Relaxed point defects in Ba2ZrO4 (I4/mmm)

Each is one defect in a periodic cell, named by the atoms that it adds and removes. Nearby atoms may have rearranged, and its site needn't be the most stable one. Unless it was free, the lattice is the bulk crystal's, which may come from another functional.

One interstitial H atom (Ba18HO36Zr9, charge +1), loosely relaxed in r2SCAN:
64
Lattice="-6.2947 -6.2947 -6.7371 -6.2947 6.2947 -6.7371 6.2947 -6.2947 -6.7371" pbc="T T T"
H -5.43 -6.298 -18.129
O -8.381 -4.184 -15.586
O -4.204 -4.201 -15.583
Ba -2.128 -10.457 -15.457
Ba -2.111 -6.295 -15.46
Ba -2.128 -2.134 -15.458
Ba -6.309 -2.102 -15.444
Ba -6.291 -6.295 -15.34
O -2.099 -8.4 -13.471
O -4.206 -6.296 -13.454
O -6.293 -4.198 -13.454
Zr -4.191 -4.193 -13.459
O -2.099 -4.191 -13.47
O -8.417 -2.102 -13.459
O -4.194 -2.098 -13.484
Zr -8.422 -0.001 -13.432
O -2.07 -0.001 -13.446
O -10.554 -0.002 -13.148
Ba -2.11 -10.471 -11.505
Ba -6.281 -6.297 -11.504
Ba -2.109 -6.298 -11.476
Ba -6.291 -2.077 -11.487
Ba -2.108 -2.121 -11.505
O -4.164 -8.407 -11.357
O 0.019 -8.392 -11.362
O -4.164 -4.185 -11.356
O 0.02 -4.199 -11.361
O -4.214 -0.002 -11.376
O -8.247 -0.001 -11.339
O -0.097 0.001 -11.269
O -6.204 -6.296 -8.881
O 2.153 -6.294 -8.855
O -2.268 -6.296 -8.802
O -6.298 -2.126 -8.85
O -2.087 -2.112 -8.849
O 2.089 -2.099 -8.846
O -6.297 2.126 -8.849
Ba -4.162 -4.161 -8.733
Ba -0.014 -4.191 -8.708
Ba -4.202 0 -8.725
Ba -4.163 4.161 -8.735
O -0.017 -6.296 -6.803
Zr 2.089 -6.296 -6.754
O -4.194 -2.073 -6.75
O -6.313 -0.001 -6.757
O -4.194 2.071 -6.75
O -6.288 -4.214 -6.732
O -2.122 -4.195 -6.723
O 2.1 -4.199 -6.747
Zr -6.3 -2.094 -6.75
Zr -2.091 -2.094 -6.742
O 0.001 -2.099 -6.718
Zr 2.103 -2.104 -6.722
O -2.071 -0.001 -6.74
Zr -6.3 2.091 -6.749
Zr -2.091 2.091 -6.742
O -6.288 4.212 -6.731
Ba -4.2 -0.003 -4.759
Ba 0.004 -4.221 -4.749
Ba -4.136 -4.029 -4.746
Ba -4.138 4.023 -4.746
O -2.134 -2.102 -4.621
O -2.134 2.098 -4.62
Zr -0.007 -0.001 -0.16

One interstitial H atom (Ba48HO96Zr24, charge -1), relaxed in r2SCAN:
169
Lattice="-12.5893 8.3929 0 -12.5893 -8.3929 0 0 8.3929 13.4742" pbc="T T T"
Zr -16.785 -4.197 0
O -14.688 -4.197 0
Zr -12.59 -4.197 0
O -10.499 -4.196 0.006
O -4.191 -2.097 0
Zr -16.781 0.003 0.002
Zr -12.594 0.003 0.002
Zr -4.192 -0.004 0.002
Zr -0.005 -0.004 0.002
O -16.78 2.097 0
O -12.596 2.097 0
Zr -16.801 4.196 0.012
Zr -12.575 4.196 0.011
O -6.287 4.196 0.007
O -12.596 6.296 -0.001
O -14.688 4.196 0.103
Ba -18.884 -2.097 1.977
Ba -14.688 -2.095 1.987
Ba -10.491 -2.097 1.976
Ba -6.308 -2.105 1.976
Ba -23.08 2.097 1.976
Ba -18.898 2.106 1.976
Ba -14.688 2.11 2.045
Ba -10.477 2.106 1.976
Ba -6.295 2.097 1.977
Ba -2.098 2.095 1.986
Ba -14.688 6.282 2.045
Ba -10.478 6.287 1.976
O -16.778 -4.197 2.119
O -12.597 -4.197 2.119
O -8.381 -4.197 2.092
O -20.983 0 2.106
O -16.796 -0.015 2.111
O -12.578 -0.015 2.111
O -8.394 0 2.106
O -4.207 0.014 2.111
O -17.093 4.197 2.061
O -12.282 4.197 2.06
O -8.407 4.196 2.092
O -12.578 8.408 2.111
H -14.687 4.196 3.365
O -14.688 -2.085 4.642
O -10.479 -2.118 4.623
O -23.068 2.118 4.623
O -18.894 2.089 4.623
O -10.481 2.09 4.623
O -6.307 2.12 4.623
O -2.099 2.085 4.641
O -18.894 6.304 4.623
O -10.481 6.304 4.624
O -6.308 6.273 4.623
O -14.687 1.791 4.674
Ba -20.982 4.196 4.748
Ba -16.776 4.196 4.688
Ba -12.598 4.196 4.689
Ba -8.395 4.196 4.748
O -14.687 6.6 4.674
Ba -12.592 -4.197 4.765
Ba -16.775 -0.015 4.759
Ba -12.6 -0.015 4.759
Ba -8.393 0 4.753
Ba -4.193 4.196 4.766
Ba -16.775 8.407 4.759
Ba -12.6 8.407 4.758
Ba -8.393 8.392 4.753
O -14.687 4.196 6.629
O -12.587 -2.104 6.746
Zr -10.488 -2.1 6.739
O -10.492 -0.003 6.736
O -6.293 0.003 6.737
O -20.982 2.093 6.74
Zr -18.879 2.1 6.731
O -16.786 2.106 6.736
Zr -14.687 2.085 6.725
O -12.588 2.104 6.737
Zr -10.496 2.1 6.731
O -8.394 2.092 6.74
Zr -6.298 2.1 6.739
O -4.198 2.105 6.746
O -23.077 4.196 6.743
O -6.3 4.196 6.744
O -2.097 4.196 6.737
O -20.982 6.3 6.74
Zr -18.879 6.292 6.731
O -16.786 6.287 6.736
Zr -14.687 6.307 6.725
O -12.588 6.288 6.737
Zr -10.496 6.292 6.732
O -8.394 6.3 6.74
Zr -6.298 6.292 6.739
O -4.198 6.288 6.746
O -10.492 8.396 6.737
O -6.293 8.39 6.736
O -12.587 10.496 6.746
Zr -10.488 10.493 6.739
Zr -14.688 -2.1 6.762
O -18.906 4.196 6.751
O -10.47 4.196 6.752
Zr -14.688 10.492 6.762
O -14.688 -0.021 6.862
O -14.688 8.414 6.86
Ba -16.792 0.004 8.727
Ba -12.583 0.004 8.727
Ba -8.393 0 8.715
Ba -20.973 4.196 8.716
Ba -16.775 4.196 8.708
Ba -12.6 4.196 8.708
Ba -8.403 4.196 8.716
Ba -4.191 4.196 8.732
Ba -16.792 8.39 8.726
Ba -12.584 8.389 8.727
Ba -8.393 8.393 8.715
Ba -12.594 12.589 8.733
O -18.878 2.085 8.848
O -10.496 2.085 8.849
O -18.878 6.307 8.848
O -10.496 6.307 8.849
O -14.687 2.141 8.853
O -6.3 2.098 8.852
O -2.098 6.239 8.875
O -23.075 6.294 8.853
O -14.687 6.252 8.852
O -6.3 6.295 8.852
O -14.687 10.546 8.875
O -10.486 10.492 8.852
O -8.464 4.197 11.336
O -8.321 12.589 11.336
O -12.59 -0.001 11.358
O -16.782 4.196 11.358
O -12.593 4.196 11.358
O -20.983 8.392 11.352
O -16.784 8.394 11.358
O -12.59 8.395 11.358
O -8.393 8.393 11.352
O -4.195 8.392 11.358
O -16.751 12.589 11.362
O -12.626 12.589 11.362
Ba -14.688 2.096 11.489
Ba -10.498 2.101 11.483
Ba -23.084 6.302 11.484
Ba -18.877 6.291 11.483
Ba -14.688 6.296 11.489
Ba -10.498 6.292 11.483
Ba -6.291 6.302 11.484
Ba -2.098 6.281 11.505
Ba -18.88 10.483 11.484
Ba -14.688 10.504 11.506
Ba -10.495 10.483 11.484
Ba -6.288 10.494 11.483
O -6.32 4.196 13.347
O -10.466 12.589 13.346
Zr -8.398 4.196 13.448
Zr -8.388 12.589 13.449
O -12.587 2.099 13.472
O -20.975 6.295 13.459
O -16.788 6.293 13.472
O -12.587 6.293 13.472
O -8.399 6.295 13.459
O -23.08 8.391 13.462
Zr -20.982 8.393 13.467
O -18.884 8.394 13.462
O -14.688 8.371 13.462
O -10.491 8.394 13.462
Zr -8.393 8.393 13.467
O -6.295 8.392 13.462
O -2.099 8.414 13.463
O -20.989 10.49 13.458
O -8.386 10.49 13.459
O -4.199 10.492 13.473

One interstitial Ag atom (AgBa18O36Zr9, charge +1), loosely relaxed in r2SCAN:
64
Lattice="-6.2947 -6.2947 -6.7371 -6.2947 6.2947 -6.7371 6.2947 -6.2947 -6.7371" pbc="T T T"
O -6.317 -6.172 -18.154
O -4.235 -8.323 -15.649
O -8.404 -4.18 -15.618
O -4.326 -4.183 -15.602
Ba -2.112 -10.475 -15.524
Ba -2.119 -6.312 -15.497
Ba -6.292 -6.225 -15.454
Ba -6.285 -2.138 -15.455
Ba -2.12 -2.05 -15.493
O -2.115 -4.192 -13.737
O -2.117 -8.479 -13.57
O -4.177 -6.291 -13.468
O -0.055 -6.289 -13.471
O -6.294 -4.185 -13.455
Zr -4.186 -4.179 -13.528
O -8.41 -2.093 -13.494
O -4.171 -2.072 -13.466
O -0.061 -2.073 -13.471
Ba -6.308 -2.073 -11.539
O -0.035 -8.486 -11.416
Ba -2.127 -6.91 -11.422
O -4.211 -4.182 -11.35
O 0.016 -4.174 -11.353
Ba -2.122 -1.432 -11.412
O -8.405 0.01 -11.393
O -4.215 0.125 -11.419
Ag -2.095 -4.176 -11.22
O -2.117 -6.334 -8.87
O 2.063 -6.336 -8.912
O -6.293 -2.032 -8.91
O -2.118 -2.036 -8.865
O -6.197 2.117 -8.869
Ba -4.192 -4.181 -8.721
Ba -0.045 -4.181 -8.718
Ba -4.238 0.071 -8.717
Ba -4.241 4.163 -8.72
O -6.259 -4.181 -6.864
O 2.028 -4.181 -6.874
Zr -6.284 -6.261 -6.839
O -4.214 -6.296 -6.766
Zr -2.118 -6.291 -6.763
O -0.021 -6.294 -6.773
Zr 2.049 -6.26 -6.843
O 4.177 -6.174 -6.831
O -2.12 -4.183 -6.791
Zr -6.282 -2.1 -6.837
O -4.214 -2.07 -6.761
Zr -2.118 -2.072 -6.758
O -0.021 -2.074 -6.767
Zr 2.048 -2.101 -6.843
O -2.117 0.023 -6.751
Zr -6.339 2.116 -6.798
O -4.229 2.112 -6.734
Zr -2.115 2.114 -6.747
Ba -4.221 -4.184 -4.786
Ba -0.01 -4.184 -4.79
Ba 4.181 -4.184 -4.84
Ba -4.221 0.01 -4.799
Ba -0.012 0.002 -4.799
Ba -4.221 4.216 -4.799
O 2.092 -2.197 -4.681
O -2.113 -2.077 -4.651
O -2.121 2.116 -4.652
O 0.001 -0.032 -2.173

One interstitial Ag atom (AgBa18O36Zr9, charge +3), loosely relaxed in r2SCAN:
64
Lattice="-6.2947 -6.2947 -6.7371 -6.2947 6.2947 -6.7371 6.2947 -6.2947 -6.7371" pbc="T T T"
O -6.238 -6.116 -18.131
O -4.17 -8.279 -15.633
O -8.402 -4.14 -15.623
Ba -2.112 -10.442 -15.533
Ba -2.111 -6.316 -15.478
O -4.056 -4.161 -15.524
Ba -10.497 -2.082 -15.467
Ba -6.322 -2.089 -15.467
Ba -2.112 -2.018 -15.474
Ba -6.203 -6.214 -15.437
O -2.113 -8.417 -13.536
Zr -4.213 -4.155 -13.504
O -10.51 -0.041 -13.484
Zr -8.409 -0.026 -13.464
O -6.31 -0.042 -13.493
O -4.261 -6.267 -13.444
O -6.264 -4.176 -13.443
O -8.408 -2.139 -13.429
O -4.077 -2.062 -13.428
O -0.148 -2.066 -13.431
O -2.109 -4.423 -13.106
Ba -2.109 -10.36 -11.574
Ba -2.117 -6.754 -11.481
Ba -10.522 -2.051 -11.508
Ba -6.295 -2.039 -11.507
O 0.013 -8.44 -11.42
O -8.409 -0.045 -11.369
O -4.292 0.18 -11.395
O -4.121 -4.068 -11.287
O -0.086 -4.075 -11.289
Ba -2.124 -1.148 -11.331
Ag -2.104 -3.9 -11.135
O -2.107 -2.834 -9.371
O 2.049 -6.35 -8.895
O -6.35 -1.991 -8.894
O -2.116 -6.405 -8.846
O -6.455 2.128 -8.792
Ba -4.237 -4.268 -8.667
Ba 0.016 -4.264 -8.661
Ba -4.323 0.077 -8.702
O -2.113 -0.064 -7.017
O -4.163 -2.092 -6.915
O -0.063 -2.088 -6.913
Zr -6.29 -6.249 -6.834
Zr 2.059 -6.246 -6.84
O 4.179 -6.123 -6.827
O -6.267 -4.166 -6.841
O 2.043 -4.165 -6.844
Zr -6.275 -2.089 -6.823
Zr 2.048 -2.09 -6.825
Zr -6.306 2.139 -6.772
Zr -2.113 2.091 -6.774
O -2.117 -4.208 -6.683
O -6.256 0.025 -6.709
O -4.253 2.118 -6.717
Zr -2.112 -2.126 -6.646
Ba -4.246 -4.223 -4.754
Ba 0.019 -4.226 -4.764
Ba -4.21 0.006 -4.778
Ba -0.019 0.001 -4.775
O 2.058 -2.144 -4.685
O -2.114 -1.978 -4.686
O -2.112 1.876 -4.701
O 0.019 -0.049 -2.154

One interstitial Ag atom (AgBa18O36Zr9, charge -1), loosely relaxed in r2SCAN:
64
Lattice="-6.2947 -6.2947 -6.7371 -6.2947 6.2947 -6.7371 6.2947 -6.2947 -6.7371" pbc="T T T"
O -6.122 -6.257 -18.161
O -4.175 -8.393 -15.663
O -8.277 -4.205 -15.641
O -4.168 -4.247 -15.553
Ba -2.147 -6.245 -15.455
Ba -10.463 -2.087 -15.525
Ba -6.214 -2.101 -15.455
Ba -2.114 -2.107 -15.456
Ba -6.183 -6.248 -15.449
O -4.166 -2.094 -13.697
O -4.161 -6.314 -13.632
O -8.45 -2.104 -13.578
Zr -4.162 -8.392 -13.508
O -2.073 -8.4 -13.411
Zr -4.165 -4.175 -13.358
O -6.28 -4.147 -13.398
O -2.051 -4.146 -13.392
O -6.28 -0.049 -13.418
Zr -4.167 -0.014 -13.418
O -2.051 -0.048 -13.413
Ba -10.463 -2.093 -11.569
Ba -2.04 -10.448 -11.536
Ba -2.025 -6.367 -11.534
O -4.149 -8.413 -11.397
O 0.162 -8.408 -11.411
O -4.163 -4.865 -11.4
O 0.182 -4.243 -11.418
Ba -6.925 -2.111 -11.368
Ba -1.385 -2.113 -11.371
O -8.501 0.032 -11.427
O -4.161 0.59 -11.408
Ag -4.158 -1.986 -11.116
O -1.985 -6.292 -8.909
Ba -4.166 -4.208 -8.869
O -6.352 2.085 -8.897
O 2.138 -6.239 -8.838
O -6.58 -2.105 -8.838
O -1.73 -2.114 -8.841
Ba -4.163 0.057 -8.803
Ba 0.111 -4.243 -8.717
Ba 4.157 -4.235 -8.723
O -4.162 -2.092 -6.981
O -4.164 -6.294 -6.886
O 2.135 -4.181 -6.9
O -4.166 2.097 -6.88
Zr -6.244 -6.263 -6.838
Zr -2.084 -6.263 -6.843
O -6.249 -4.199 -6.816
O -2.078 -4.198 -6.811
Zr -6.262 -2.102 -6.798
Zr -2.063 -2.101 -6.806
O -6.253 -0.003 -6.813
O -2.074 -0.004 -6.81
Zr -6.248 2.065 -6.824
Zr -2.083 2.062 -6.834
O -6.174 4.192 -6.84
O 0.044 -2.105 -6.651
Ba -4.164 -4.19 -4.783
Ba 0.009 -4.17 -4.794
Ba -0.005 -0.058 -4.789
Ba -4.166 -0.021 -4.785
O -2.196 -2.111 -4.68
O -2.214 2.055 -4.686
O -0.061 -0.002 -2.168

One interstitial Ag atom (AgBa18O36Zr9, atomic moments summing to 0.7 μB), relaxed in r2SCAN:
64
Lattice="-6.2947 -6.2947 -6.7371 -6.2947 6.2947 -6.7371 6.2947 -6.2947 -6.7371" pbc="T T T"
O -6.147 -6.299 -18.159
O -4.164 -8.396 -15.644
O -8.307 -4.218 -15.647
O -4.161 -4.201 -15.583
Ba -6.205 -6.269 -15.462
Ba -2.122 -6.271 -15.466
Ba -10.458 -2.094 -15.52
Ba -6.24 -2.105 -15.472
Ba -2.085 -2.105 -15.473
O -4.162 -6.303 -13.585
O -8.444 -2.103 -13.58
Zr -4.163 -8.393 -13.507
O -6.279 -4.154 -13.451
O -2.048 -4.154 -13.45
O -4.163 -2.099 -13.518
O -6.275 -0.046 -13.452
Zr -4.163 -0.007 -13.477
O -2.052 -0.046 -13.452
O -2.076 -8.396 -13.424
Zr -4.163 -4.188 -13.449
Ba -10.459 -2.098 -11.575
Ba -2.062 -10.483 -11.538
Ba -6.265 -6.315 -11.539
Ba -2.064 -6.315 -11.538
O -4.157 -8.399 -11.393
O 0.111 -8.4 -11.407
O -4.166 -4.565 -11.399
O 0.151 -4.214 -11.422
Ba -6.879 -2.124 -11.427
Ba -1.446 -2.122 -11.425
O -8.476 -0.007 -11.423
O -4.165 0.358 -11.395
Ag -4.162 -1.982 -11.055
O -2.004 -6.286 -8.911
O 2.134 -6.295 -8.851
O -6.525 -2.111 -8.858
O -1.794 -2.112 -8.855
O -6.317 2.075 -8.911
Ba -4.164 -4.208 -8.79
Ba 0.084 -4.223 -8.724
Ba 4.178 -4.222 -8.727
Ba -4.165 0.048 -8.745
O -4.164 -6.281 -6.866
O -4.163 -2.095 -6.926
O -4.164 2.083 -6.859
Zr -6.245 -6.268 -6.838
Zr -2.082 -6.267 -6.839
O -6.263 -4.2 -6.794
O -2.066 -4.2 -6.792
O 2.132 -4.193 -6.849
Zr -6.271 -2.103 -6.788
Zr -2.055 -2.103 -6.787
O -6.263 -0.004 -6.798
O -2.066 -0.004 -6.797
Zr -6.246 2.065 -6.837
Zr -2.081 2.065 -6.837
O -6.177 4.192 -6.844
O 0.046 -2.1 -6.68
Ba -4.166 -4.19 -4.792
Ba 0.029 -4.188 -4.803
Ba -4.165 -0.016 -4.791
O -2.15 -2.105 -4.668
O -2.184 2.081 -4.684
O -0.029 0.008 -2.174

One interstitial Ag atom (AgBa18O36Zr9, charge +2, atomic moments summing to 0.9 μB), loosely relaxed in r2SCAN:
64
Lattice="-6.2947 -6.2947 -6.7371 -6.2947 6.2947 -6.7371 6.2947 -6.2947 -6.7371" pbc="T T T"
O -6.295 -6.194 -18.126
O -4.22 -8.33 -15.617
Ba -2.098 -6.321 -15.461
O -4.139 -4.197 -15.54
Ba -2.099 -2.073 -15.46
Ba -6.268 -6.268 -15.442
Ba -6.269 -2.124 -15.441
O -2.098 -8.49 -13.553
Zr -4.207 -4.198 -13.487
O -8.392 -2.096 -13.541
O -10.485 -0.018 -13.49
O -6.3 -0.018 -13.488
O -4.168 -6.303 -13.437
O -0.027 -6.303 -13.435
O -6.271 -4.197 -13.439
O -2.098 -4.194 -13.359
O -4.171 -2.093 -13.437
O -0.024 -2.093 -13.438
Ba -10.475 -2.075 -11.505
Ba -6.309 -2.075 -11.504
O -0.002 -8.498 -11.386
Ba -2.099 -6.937 -11.435
O -8.392 -4.193 -11.394
Ba -2.096 -1.466 -11.435
O -8.394 -0.037 -11.381
O -4.193 0.099 -11.388
O -4.181 -4.198 -11.289
O -0.017 -4.196 -11.288
Ag -2.099 -4.198 -11.072
O 2.076 -6.361 -8.88
O -2.096 -6.209 -8.894
O -2.1 -2.175 -8.889
O -6.269 -2.036 -8.879
O -2.097 2.096 -8.863
Ba 4.196 -4.196 -8.772
O -6.352 2.097 -8.803
Ba -4.211 -4.196 -8.651
Ba 0.014 -4.197 -8.651
Ba -4.223 0.028 -8.705
Ba -4.221 4.169 -8.705
Zr -6.265 -6.277 -6.81
Zr 2.069 -6.277 -6.809
O 4.197 -6.202 -6.816
O -6.253 -4.198 -6.831
O 2.057 -4.198 -6.832
Zr -6.266 -2.119 -6.808
O -0.005 -2.083 -6.751
Zr 2.069 -2.119 -6.81
O -2.098 -0.002 -6.797
Zr -2.098 2.098 -6.751
Zr -2.098 -6.295 -6.739
O -2.098 -4.197 -6.707
O -4.191 -2.082 -6.749
Zr -2.098 -2.099 -6.736
Zr -6.283 2.097 -6.75
O -4.219 2.098 -6.701
Ba -4.208 -4.198 -4.76
Ba 0.015 -4.199 -4.76
Ba 4.196 -4.199 -4.803
Ba -4.181 -0.028 -4.768
Ba -0.013 -0.028 -4.769
O 2.099 -2.202 -4.65
O -2.097 -2.064 -4.641
O 0.024 -0.065 -2.144

One interstitial Cu atom (Ba18CuO36Zr9, charge +1), relaxed in r2SCAN:
64
Lattice="-6.2947 -6.2947 -6.7371 -6.2947 6.2947 -6.7371 6.2947 -6.2947 -6.7371" pbc="T T T"
O -6.301 -6.2 -18.106
O -4.224 -8.345 -15.602
O -4.302 -4.183 -15.568
Ba -2.098 -10.478 -15.47
Ba -2.098 -6.32 -15.445
Ba -6.286 -6.237 -15.408
Ba -6.284 -2.127 -15.412
Ba -2.099 -2.055 -15.446
O -2.098 -4.194 -13.675
O -2.097 -8.462 -13.52
Zr -4.175 -4.185 -13.5
O -10.487 0.002 -13.451
Zr -8.393 0 -13.452
O -4.177 -6.293 -13.439
O -0.019 -6.293 -13.438
Zr -8.393 -4.184 -13.411
O -6.271 -4.186 -13.365
O -8.393 -2.098 -13.429
O -4.173 -2.078 -13.445
O -0.023 -2.078 -13.444
O -6.299 0.002 -13.449
Ba -2.098 -10.479 -11.519
Ba -10.499 -2.062 -11.485
Ba -6.285 -2.063 -11.485
O -0.017 -8.472 -11.367
Ba -2.098 -6.818 -11.378
Cu -2.101 -4.179 -11.428
Ba -2.096 -1.546 -11.375
O -4.188 0.094 -11.369
O -8.392 -4.177 -11.323
O -3.982 -4.175 -11.332
O -0.22 -4.178 -11.332
O -8.394 -0.01 -11.34
O -6.261 -6.322 -8.865
O 2.064 -6.319 -8.866
O -6.263 -2.051 -8.865
O -2.096 -6.365 -8.81
O -2.097 -1.984 -8.803
O -6.189 2.115 -8.831
O -2.098 2.095 -8.807
Ba -4.132 -4.188 -8.718
Ba -0.065 -4.188 -8.717
Ba -4.205 0.058 -8.67
Ba -4.205 4.168 -8.675
Zr -6.267 -6.264 -6.789
Zr 2.071 -6.264 -6.789
O 4.197 -6.202 -6.781
O -6.247 -4.186 -6.808
O -2.098 -4.185 -6.757
O 2.052 -4.186 -6.807
Zr -6.266 -2.108 -6.789
Zr 2.071 -2.107 -6.789
Zr -6.316 2.109 -6.762
O -4.192 -2.08 -6.71
Zr -2.098 -2.076 -6.708
O -0.003 -2.08 -6.71
O -2.098 0.022 -6.668
O -4.221 2.109 -6.626
Ba -4.213 -4.185 -4.745
Ba 0.019 -4.185 -4.746
Ba -4.207 -0.018 -4.747
Ba 0.014 -0.017 -4.746
O 2.116 -2.177 -4.63
O -2.097 -2.068 -4.598

One interstitial Cu atom (Ba18CuO36Zr9, charge +3), loosely relaxed in r2SCAN:
64
Lattice="-6.2947 -6.2947 -6.7371 -6.2947 6.2947 -6.7371 6.2947 -6.2947 -6.7371" pbc="T T T"
O -6.297 -6.198 -18.109
O -4.239 -8.318 -15.607
O -8.381 -4.191 -15.567
Ba -2.099 -10.478 -15.495
Ba -2.106 -6.333 -15.453
O -4.071 -4.183 -15.522
Ba -2.102 -2.029 -15.456
Ba -6.286 -6.288 -15.435
Ba -6.284 -2.084 -15.431
O -2.102 -8.459 -13.535
Zr -8.395 -4.184 -13.468
Zr -4.248 -4.184 -13.513
O -8.396 -2.088 -13.513
O -10.487 0.006 -13.463
O -6.307 0.008 -13.459
O -4.192 -6.279 -13.42
O -0.01 -6.283 -13.434
O -6.27 -4.184 -13.379
O -4.183 -2.086 -13.425
O -0.02 -2.091 -13.431
Zr -8.398 0.012 -13.449
O -2.098 -4.191 -13.265
Ba -2.101 -10.485 -11.525
Ba -10.482 -2.036 -11.49
Ba -6.321 -2.034 -11.489
O -0.01 -8.47 -11.373
Ba -2.108 -6.866 -11.415
Cu -2.084 -4.182 -11.4
Ba -2.113 -1.491 -11.412
O -8.399 -0.061 -11.36
O -4.197 0.109 -11.373
O -3.892 -4.168 -11.298
O -0.275 -4.195 -11.303
O -6.243 -6.34 -8.868
O 2.038 -6.341 -8.871
O -2.099 -6.25 -8.858
O -2.099 -2.135 -8.863
O -6.256 -2.036 -8.871
O -6.423 2.105 -8.794
Ba -4.181 -4.182 -8.664
Ba -0.024 -4.178 -8.659
Ba -4.212 0.008 -8.699
Ba -4.218 4.217 -8.694
Zr -6.275 -6.263 -6.793
Zr 2.067 -6.259 -6.803
O 4.192 -6.2 -6.804
O -6.257 -4.187 -6.815
O 2.053 -4.184 -6.823
Zr -6.272 -2.11 -6.796
Zr 2.067 -2.107 -6.796
O -2.102 0.009 -6.785
Zr -6.247 2.11 -6.786
O -2.103 -4.186 -6.705
O -4.191 -2.082 -6.731
Zr -2.102 -2.086 -6.715
O -0.012 -2.081 -6.729
O -4.223 2.109 -6.661
Ba -4.225 -4.182 -4.743
Ba 0.021 -4.178 -4.745
Ba -4.178 -0.039 -4.75
Ba -0.031 -0.045 -4.749
O 2.105 -2.182 -4.635
O -2.101 -2.017 -4.628
O -2.102 2.094 -4.643

One interstitial Cu atom (Ba18CuO36Zr9, charge -1), loosely relaxed in r2SCAN:
64
Lattice="-6.2947 -6.2947 -6.7371 -6.2947 6.2947 -6.7371 6.2947 -6.2947 -6.7371" pbc="T T T"
O -6.13 -6.29 -18.133
O -4.173 -4.267 -15.631
O -8.291 -4.197 -15.63
Ba -6.236 -6.3 -15.456
Ba -2.122 -6.305 -15.456
Ba -6.229 -2.076 -15.428
Ba -2.121 -2.077 -15.435
O -4.179 -6.337 -13.606
O -4.169 -2.17 -13.569
O -6.289 -4.21 -13.467
Zr -4.179 -4.246 -13.533
O -2.07 -4.215 -13.456
O -8.447 -2.115 -13.549
O -2.089 -8.395 -13.393
O -6.285 -0.067 -13.352
O -2.069 -0.064 -13.35
Zr -4.177 -0.062 -13.225
Ba -2.031 -10.439 -11.5
Ba -6.28 -6.305 -11.516
Ba -2.075 -6.302 -11.519
O 0.112 -8.373 -11.372
O -4.175 -8.327 -11.376
O -4.186 -4.528 -11.424
O 0.113 -4.253 -11.4
Cu -4.175 -2.478 -11.431
Ba -6.824 -2.092 -11.358
Ba -1.528 -2.091 -11.354
O -8.515 0.01 -11.396
O -4.181 0.73 -11.324
O -1.967 -6.302 -8.879
O 2.116 -2.117 -8.896
Ba -4.179 -0.155 -8.938
O -6.372 2.086 -8.889
O 2.12 -6.32 -8.751
Ba -4.188 -4.147 -8.803
O -6.514 -2.126 -8.813
O -1.833 -2.108 -8.814
Ba -4.18 4.157 -8.766
Ba 0.103 -4.284 -8.687
Ba 4.13 -4.28 -8.688
O -4.177 -6.306 -6.875
O 2.117 -4.202 -6.853
O -4.178 -2.144 -6.887
Zr -6.258 -6.284 -6.799
Zr -2.097 -6.286 -6.801
O -6.273 -4.21 -6.771
O -2.082 -4.212 -6.779
Zr -6.285 -2.105 -6.75
Zr -2.075 -2.108 -6.757
O -6.264 -0.022 -6.794
O -2.09 -0.021 -6.791
Zr -6.254 2.045 -6.827
Zr -2.101 2.047 -6.83
O -4.179 2.08 -6.85
O -6.208 4.18 -6.815
O 0.027 -2.103 -6.658
Zr 2.115 -2.138 -6.748
Ba -4.18 -4.208 -4.786
Ba -0.036 -4.143 -4.758
Ba -4.182 -0.023 -4.767
Ba -4.173 4.162 -4.811
O -2.174 2.04 -4.667
O -2.173 -2.078 -4.641
O -0.093 0.007 -2.14

One interstitial Cu atom (Ba18CuO36Zr9, atomic moments summing to 0.6 μB), loosely relaxed in r2SCAN:
64
Lattice="-6.2947 -6.2947 -6.7371 -6.2947 6.2947 -6.7371 6.2947 -6.2947 -6.7371" pbc="T T T"
O -6.178 -6.293 -18.135
O -8.311 -4.207 -15.623
O -4.177 -4.147 -15.591
Ba -6.257 -6.293 -15.454
Ba -2.103 -6.302 -15.455
Ba -6.253 -2.089 -15.449
Ba -2.102 -2.093 -15.449
O -4.179 -6.324 -13.61
O -8.438 -2.104 -13.553
Zr -4.178 -4.252 -13.529
O -6.277 -4.19 -13.455
O -2.078 -4.19 -13.457
O -2.09 -8.41 -13.428
O -6.29 -0.048 -13.423
Zr -4.179 -0.021 -13.383
O -2.067 -0.047 -13.427
O -4.178 -2.134 -13.322
Ba -10.46 -2.122 -11.551
Ba -2.07 -10.475 -11.51
Ba -2.069 -6.319 -11.519
O -4.173 -8.386 -11.389
O 0.077 -8.388 -11.377
O -4.177 -4.603 -11.371
O 0.096 -4.17 -11.398
Ba -6.758 -2.04 -11.419
Ba -1.607 -2.037 -11.418
O -8.471 0.009 -11.396
O -4.181 0.421 -11.372
Cu -4.173 -2.688 -11.323
O -2.018 -6.285 -8.886
O 2.113 -2.12 -8.898
O -6.342 2.083 -8.886
O 2.119 -6.372 -8.8
O -6.478 -2.07 -8.834
O -1.871 -2.072 -8.832
Ba -4.177 -0.117 -8.842
Ba -4.181 4.168 -8.764
Ba -4.176 -4.201 -8.726
Ba 0.062 -4.243 -8.717
Ba 4.17 -4.231 -8.723
O 2.117 -4.207 -6.854
Zr -6.261 -6.278 -6.813
O -4.178 -6.293 -6.837
Zr -2.096 -6.28 -6.811
O -6.273 -4.203 -6.78
O -2.084 -4.202 -6.777
Zr -6.287 -2.105 -6.752
O -4.178 -2.119 -6.85
Zr 2.117 -2.126 -6.77
O -6.277 -0.01 -6.76
O -2.079 -0.01 -6.758
Zr -6.26 2.062 -6.809
O -4.178 2.06 -6.84
Zr -2.096 2.063 -6.808
O -6.211 4.19 -6.811
Zr -2.07 -2.103 -6.75
O 0.029 -2.114 -6.691
Ba -4.182 -4.202 -4.776
Ba 0.009 -4.173 -4.773
Ba -4.182 -0.016 -4.772
Ba 0.013 -0.028 -4.783
O -2.155 2.115 -4.661
O -2.146 -2.092 -4.638
O -0.047 0.01 -2.15
